Relaxed structures from a DFT study of one Sb atom on free-standing pristine monolayer 1H-NbS2

They can include metastable forms and reference structures, such as a clean host or a free molecule. Learned potentials proposed many of the starting structures, and made any amorphous part.

A slab (Nb16S32Sb), relaxed in rev-vdW-DF2:
49
Lattice="13.3287 0 0 -6.6643 11.543 0 0 0 17" pbc="T T F"
S 4.99 0.959 6.176
S 8.319 0.974 6.192
S 11.663 0.962 6.176
S 0.004 3.837 6.189
S 3.327 3.84 6.198
S 6.665 3.847 6.178
S 9.981 3.852 6.191
S -1.679 6.743 6.199
S 1.667 6.733 6.175
S 5.002 6.742 6.198
S 8.329 6.741 6.176
S -0.015 9.626 6.199
S 3.343 9.623 6.188
S 1.663 0.949 6.283
S -3.351 9.63 6.273
S 6.674 9.629 6.282
Nb -1.671 4.785 7.74
Nb 5.021 4.796 7.744
Nb 0.018 7.686 7.748
Nb 3.33 7.702 7.75
Nb 1.683 10.597 7.741
Nb -0.069 1.921 7.771
Nb 3.399 1.919 7.773
Nb 6.645 1.935 7.755
Nb 10.004 1.92 7.754
Nb 1.661 4.809 7.75
Nb 8.312 4.819 7.755
Nb -3.369 7.65 7.77
Nb 6.702 7.641 7.772
Nb -4.997 10.58 7.84
Nb -1.645 10.635 7.77
Nb 4.966 10.643 7.77
S 8.322 0.976 9.309
S 6.668 3.846 9.326
S 9.98 3.848 9.31
S -0.01 3.863 9.321
S 3.339 3.866 9.315
S -1.661 6.717 9.307
S 1.666 6.734 9.325
S 4.986 6.719 9.314
S 0.016 9.623 9.308
S 3.314 9.622 9.32
S 5.03 0.981 9.364
S 11.627 0.983 9.362
S 1.664 1.1 9.375
S 8.33 6.695 9.363
S -3.211 9.549 9.38
S 6.543 9.551 9.375
Sb -5.001 10.582 10.825

A slab (Nb16S32Sb), relaxed in rev-vdW-DF2:
49
Lattice="13.3287 0 0 -6.6643 11.543 0 0 0 17" pbc="T T F"
S 8.308 0.976 6.149
S 6.662 3.85 6.134
S -0.007 3.876 6.109
S 9.975 3.861 6.148
S -1.673 6.733 6.135
S 1.662 6.738 6.143
S -3.315 9.611 6.109
S -0.002 9.627 6.135
S 3.306 9.614 6.11
S 1.701 0.983 6.193
S 5.01 0.972 6.152
S 11.623 0.986 6.201
S 3.343 3.859 6.155
S 4.994 6.719 6.154
S 8.329 6.72 6.151
S 6.665 9.581 6.193
Nb 0.005 1.985 7.651
Nb 3.404 1.96 7.731
Nb 6.66 1.966 7.728
Nb 9.919 1.969 7.725
Nb -1.676 4.799 7.696
Nb 1.669 4.794 7.698
Nb 5.038 4.788 7.728
Nb 8.293 4.793 7.727
Nb 6.67 7.617 7.729
Nb -3.339 7.7 7.698
Nb -0.009 7.702 7.694
Nb 3.348 7.704 7.698
Nb 4.949 10.549 7.651
Nb -4.942 10.55 7.656
Nb -1.672 10.586 7.699
Nb 1.671 10.597 7.697
S 1.645 0.953 9.279
S 5.017 0.959 9.288
S 8.307 0.962 9.286
S 11.681 0.954 9.27
S -0.005 3.847 9.266
S 6.663 3.849 9.325
S 3.335 3.872 9.284
S 9.986 3.87 9.286
S -1.672 6.731 9.261
S 1.663 6.737 9.253
S 4.98 6.72 9.284
S 8.344 6.72 9.287
S -3.336 9.622 9.271
S 0 9.627 9.261
S 3.332 9.627 9.267
S 6.663 9.642 9.278
Sb 13.317 0.005 10.89

A slab (Nb16S32Sb), relaxed in rev-vdW-DF2:
49
Lattice="13.3287 0 0 -6.6643 11.543 0 0 0 17" pbc="T T F"
S 8.332 0.948 6.184
S 4.975 0.954 6.203
S 3.317 3.827 6.184
S 6.641 3.841 6.194
S 9.987 3.83 6.182
S -1.672 6.705 6.185
S 1.654 6.711 6.201
S 4.989 6.716 6.172
S 8.305 6.723 6.193
S -3.357 9.609 6.203
S -0.005 9.599 6.185
S 3.326 9.606 6.202
S 6.655 9.609 6.184
S 1.635 0.957 6.272
S 11.665 0.955 6.287
S -0.013 3.815 6.288
Nb 6.681 1.921 7.743
Nb -3.342 7.647 7.743
Nb 3.354 7.659 7.748
Nb -1.661 10.555 7.749
Nb -0.005 1.903 7.846
Nb 3.338 1.955 7.774
Nb 9.95 1.962 7.773
Nb -1.744 4.796 7.773
Nb 1.722 4.79 7.776
Nb 4.976 4.816 7.757
Nb 8.324 4.792 7.753
Nb -0.019 7.664 7.754
Nb 6.629 7.677 7.757
Nb -5.043 10.527 7.774
Nb 5.024 10.51 7.776
Nb 1.663 10.579 7.753
S 5.009 0.949 9.308
S 8.302 0.947 9.33
S 6.645 3.843 9.31
S -1.688 6.731 9.33
S 1.665 6.737 9.318
S 4.993 6.714 9.337
S 8.305 6.719 9.311
S -3.336 9.582 9.308
S -0.006 9.6 9.32
S 3.309 9.583 9.317
S 1.782 0.872 9.391
S 11.53 0.876 9.38
S 3.357 3.848 9.361
S 9.951 3.851 9.358
S -0.012 3.971 9.379
S 6.656 9.563 9.361
Sb -0.016 1.911 10.828
